Relaxed crystal structures

Cs2SnGe3O9 (P63/m), relaxed in r2SCAN:
{"group": "P6_3/m", "cell": {"a": 7.317, "c": 10.51}, "sites": [["Cs", "4f", "1/3", "2/3", 0.0591], ["Sn", "2b", 0, 0, 0], ["Ge", "6h", 0.3742, 0.2336, 0.25], ["O", "6h", 0.4951, 0.076, 0.25], ["O", "12i", 0.0311, 0.2466, 0.6088]]}

Rb2ThSi3O9 (P63/m), relaxed in r2SCAN:
{"group": "P6_3/m", "cell": {"a": 7.312, "c": 10.644}, "sites": [["Rb", "4f", "1/3", "2/3", 0.0566], ["Th", "2b", 0, 0, 0], ["Si", "6h", 0.4013, 0.2697, 0.25], ["O", "6h", 0.4913, 0.1031, 0.25], ["O", "12i", 0.0288, 0.274, 0.6224]]}

Ba2SrSi3O9 (P63/m), relaxed in r2SCAN:
{"group": "P6_3/m", "cell": {"a": 7.242, "c": 10.512}, "sites": [["Ba", "4f", "1/3", "2/3", 0.0303], ["Sr", "2b", 0, 0, 0], ["Si", "6h", 0.41, 0.3103, 0.25], ["O", "6h", 0.4684, 0.1166, 0.25], ["O", "12i", 0.9908, 0.2996, 0.6178]]}

Ba2SrSi3O9 (P-1), relaxed in r2SCAN:
{"group": "P-1", "cell": {"a": 7.135, "b": 9.913, "c": 7.091, "alpha": 69.97, "beta": 103.7, "gamma": 96.7}, "sites": [["Ba", "2i", 0.2593, 0.4987, 0.7536], ["Sr", "2i", 0.4268, 0.8394, 0.9207], ["Ba", "2i", 0.0867, 0.8555, 0.2867], ["Si", "2i", 0.1106, 0.2122, 0.1634], ["Si", "2i", 0.2362, 0.4823, 0.2667], ["Si", "2i", 0.4384, 0.2029, 0.511], ["O", "2i", 0.2291, 0.2263, 0.9905], ["O", "2i", 0.9166, 0.1167, 0.1261], ["O", "2i", 0.073, 0.3706, 0.175], ["O", "2i", 0.3675, 0.5662, 0.1048], ["O", "2i", 0.1248, 0.5809, 0.3383], ["O", "2i", 0.3634, 0.3649, 0.4788], ["O", "2i", 0.6118, 0.2259, 0.3916], ["O", "2i", 0.5056, 0.1091, 0.7479], ["O", "2i", 0.242, 0.1277, 0.3962]]}

Ba2SrZr3O9 (P63/m), relaxed in r2SCAN:
{"group": "P6_3/m", "cell": {"a": 5.984, "c": 14.667}, "sites": [["Sr", "2a", 0, 0, 0.25], ["Ba", "4f", "1/3", "2/3", 0.8906], ["Zr", "2b", 0, 0, 0], ["Zr", "4f", "1/3", "2/3", 0.1504], ["O", "6h", 0.4178, 0.9661, 0.25], ["O", "12i", 0.2105, 0.3246, 0.0834]]}

Rb2Zr4O9 (R-3m), relaxed in r2SCAN:
{"group": "R-3m", "cell": {"a": 5.881, "c": 23.358}, "sites": [["Rb", "3a", 0, 0, 0], ["Rb", "3b", 0, 0, 0.5], ["Zr", "6c", 0, 0, 0.2899], ["Zr", "6c", 0, 0, 0.154], ["O", "9e", 0.5, 0, 0], ["O", "18h", 0.3546, 0.1773, 0.1128]]}

Cs2HfZr3O9 (R3m), relaxed in r2SCAN:
{"group": "R3m", "cell": {"a": 5.927, "c": 23.411}, "sites": [["Cs", "3a", 0, 0, 0], ["Cs", "3a", 0, 0, 0.448], ["Hf", "3a", 0, 0, 0.289], ["Zr", "3a", 0, 0, 0.7103], ["Zr", "3a", 0, 0, 0.1575], ["Zr", "3a", 0, 0, 0.8481], ["O", "9b", 0.4966, 0.5034, 0.0027], ["O", "9b", 0.3564, 0.1782, 0.1145], ["O", "9b", 0.642, 0.821, 0.8892]]}

Rb2Zr4O9 (R3m), relaxed in r2SCAN:
{"group": "R3m", "cell": {"a": 5.848, "c": 23.615}, "sites": [["Rb", "3a", 0, 0, 0], ["Rb", "3a", 0, 0, 0.4386], ["Zr", "3a", 0, 0, 0.2897], ["Zr", "3a", 0, 0, 0.7129], ["Zr", "3a", 0, 0, 0.1589], ["Zr", "3a", 0, 0, 0.8489], ["O", "9b", 0.4966, 0.5034, 0.0048], ["O", "9b", 0.3536, 0.1768, 0.1155], ["O", "9b", 0.6454, 0.8227, 0.8905]]}

Rb2HfZr3O9 (R3m), relaxed in r2SCAN:
{"group": "R3m", "cell": {"a": 5.842, "c": 23.505}, "sites": [["Rb", "3a", 0, 0, 0], ["Rb", "3a", 0, 0, 0.4385], ["Hf", "3a", 0, 0, 0.2893], ["Zr", "3a", 0, 0, 0.712], ["Zr", "3a", 0, 0, 0.1588], ["Zr", "3a", 0, 0, 0.8491], ["O", "9b", 0.4962, 0.5038, 0.0042], ["O", "9b", 0.354, 0.177, 0.1155], ["O", "9b", 0.6448, 0.8224, 0.891]]}

Rb2HfZr3O9 (R-3m), relaxed in r2SCAN:
{"group": "R-3m", "cell": {"a": 5.837, "c": 47.4}, "sites": [["Hf", "3a", 0, 0, 0], ["Hf", "3b", 0, 0, 0.5], ["Rb", "6c", 0, 0, 0.3593], ["Rb", "6c", 0, 0, 0.0749], ["Zr", "6c", 0, 0, 0.2859], ["Zr", "6c", 0, 0, 0.2165], ["Zr", "6c", 0, 0, 0.4366], ["O", "18h", 0.3292, 0.1646, 0.0266], ["O", "18h", 0.5112, 0.4888, 0.0835], ["O", "18h", 0.4876, 0.5124, 0.1372]]}

K2HfZr3O9 (R3m), relaxed in r2SCAN:
{"group": "R3m", "cell": {"a": 5.794, "c": 23.545}, "sites": [["K", "3a", 0, 0, 0], ["K", "3a", 0, 0, 0.4335], ["Hf", "3a", 0, 0, 0.2905], ["Zr", "3a", 0, 0, 0.7141], ["Zr", "3a", 0, 0, 0.1604], ["Zr", "3a", 0, 0, 0.8505], ["O", "9b", 0.4956, 0.5044, 0.0062], ["O", "9b", 0.353, 0.1765, 0.117], ["O", "9b", 0.646, 0.823, 0.8929]]}

K2Hf3ZrO9 (C2/m), relaxed in r2SCAN:
{"group": "C2/m", "cell": {"a": 19.451, "b": 3.957, "c": 12.837, "beta": 107.69}, "sites": [["K", "4i", 0.519, 0, 0.8307], ["K", "4i", 0.5763, 0, 0.589], ["Hf", "4i", 0.2537, 0.5, 0.338], ["Zr", "4i", 0.2995, 0.5, 0.1074], ["Hf", "4i", 0.343, 0.5, 0.8773], ["Hf", "4i", 0.3852, 0.5, 0.6414], ["O", "4i", 0.2274, 0, 0.2956], ["O", "4i", 0.2658, 0, 0.077], ["O", "4i", 0.3089, 0, 0.859], ["O", "4i", 0.3527, 0, 0.6494], ["O", "4i", 0.3212, 0.5, 0.4811], ["O", "4i", 0.3363, 0.5, 0.2659], ["O", "4i", 0.3815, 0.5, 0.0433], ["O", "4i", 0.4226, 0.5, 0.8189], ["O", "4i", 0.4779, 0.5, 0.6256]]}

K2HfZr3O9 (P21/m), relaxed in r2SCAN:
{"group": "P2_1/m", "cell": {"a": 10.024, "b": 5.792, "c": 8.533, "beta": 112.91}, "sites": [["K", "2e", 0.7423, 0.75, -0.0121], ["K", "2e", 0.1796, 0.75, 0.2874], ["Hf", "2e", 0.4672, 0.75, 0.1352], ["Zr", "2e", 0.9556, 0.25, 0.1367], ["Zr", "2e", 0.9012, 0.75, 0.4634], ["Zr", "2e", 0.4085, 0.25, 0.4667], ["O", "2a", 0, 0, 0], ["O", "2b", 0.5, 0, 0], ["O", "2e", 0.2516, 0.75, 0.0116], ["O", "2e", 0.6832, 0.75, 0.3357], ["O", "2e", 0.1873, 0.25, 0.3369], ["O", "4f", 0.9573, 0.0101, 0.3376], ["O", "4f", 0.4439, 0.5201, 0.3356]]}

Rb2HfZr3O9 (P21/m), relaxed in r2SCAN:
{"group": "P2_1/m", "cell": {"a": 10.114, "b": 5.84, "c": 8.529, "beta": 113.13}, "sites": [["Rb", "2e", 0.7451, 0.75, 0.9933], ["Rb", "2e", 0.1858, 0.75, 0.3071], ["Hf", "2e", 0.4676, 0.75, 0.1345], ["Zr", "2e", 0.9543, 0.25, 0.1348], ["Zr", "2e", 0.9009, 0.75, 0.4628], ["Zr", "2e", 0.4085, 0.25, 0.4665], ["O", "2a", 0, 0, 0], ["O", "2b", 0.5, 0, 0], ["O", "2e", 0.2524, 0.75, 0.012], ["O", "2e", 0.6832, 0.75, 0.3358], ["O", "2e", 0.1868, 0.25, 0.3382], ["O", "4f", 0.9539, 0.0133, 0.3374], ["O", "4f", 0.4477, 0.5188, 0.3366]]}

Ba2SrSi3O9 (C2/c), relaxed in r2SCAN:
{"group": "C2/c", "cell": {"a": 12.579, "b": 7.506, "c": 11.209, "beta": 111.69}, "sites": [["Ba", "8f", 0.086, 0.2373, 0.4959], ["Sr", "4c", 0.25, 0.25, 0], ["Si", "8f", 0.1237, 0.4663, 0.2481], ["Si", "4e", 0, 0.8211, 0.25], ["O", "4e", 0, 0.3833, 0.25], ["O", "8f", 0.1038, 0.6866, 0.245], ["O", "8f", 0.0509, 0.9213, 0.3849], ["O", "8f", 0.219, 0.4248, 0.3858], ["O", "8f", 0.1343, 0.407, 0.1162]]}

Ba2SrSi3O9 (Cmc21), relaxed in r2SCAN:
{"group": "Cmc2_1", "cell": {"a": 16.805, "b": 12.228, "c": 4.542}, "sites": [["Sr", "4a", 0, 0.3295, 0.77], ["Ba", "8b", 0.3317, 0.3464, 0.7647], ["Si", "4a", 0, 0.0773, 0.7006], ["Si", "8b", 0.3458, 0.0779, 0.7074], ["O", "4a", 0, 0.9531, 0.8441], ["O", "8b", 0.3567, 0.9543, 0.8535], ["O", "8b", 0.0792, 0.145, 0.7687], ["O", "8b", 0.2593, 0.1301, 0.7614], ["O", "8b", 0.4163, 0.1611, 0.7817]]}
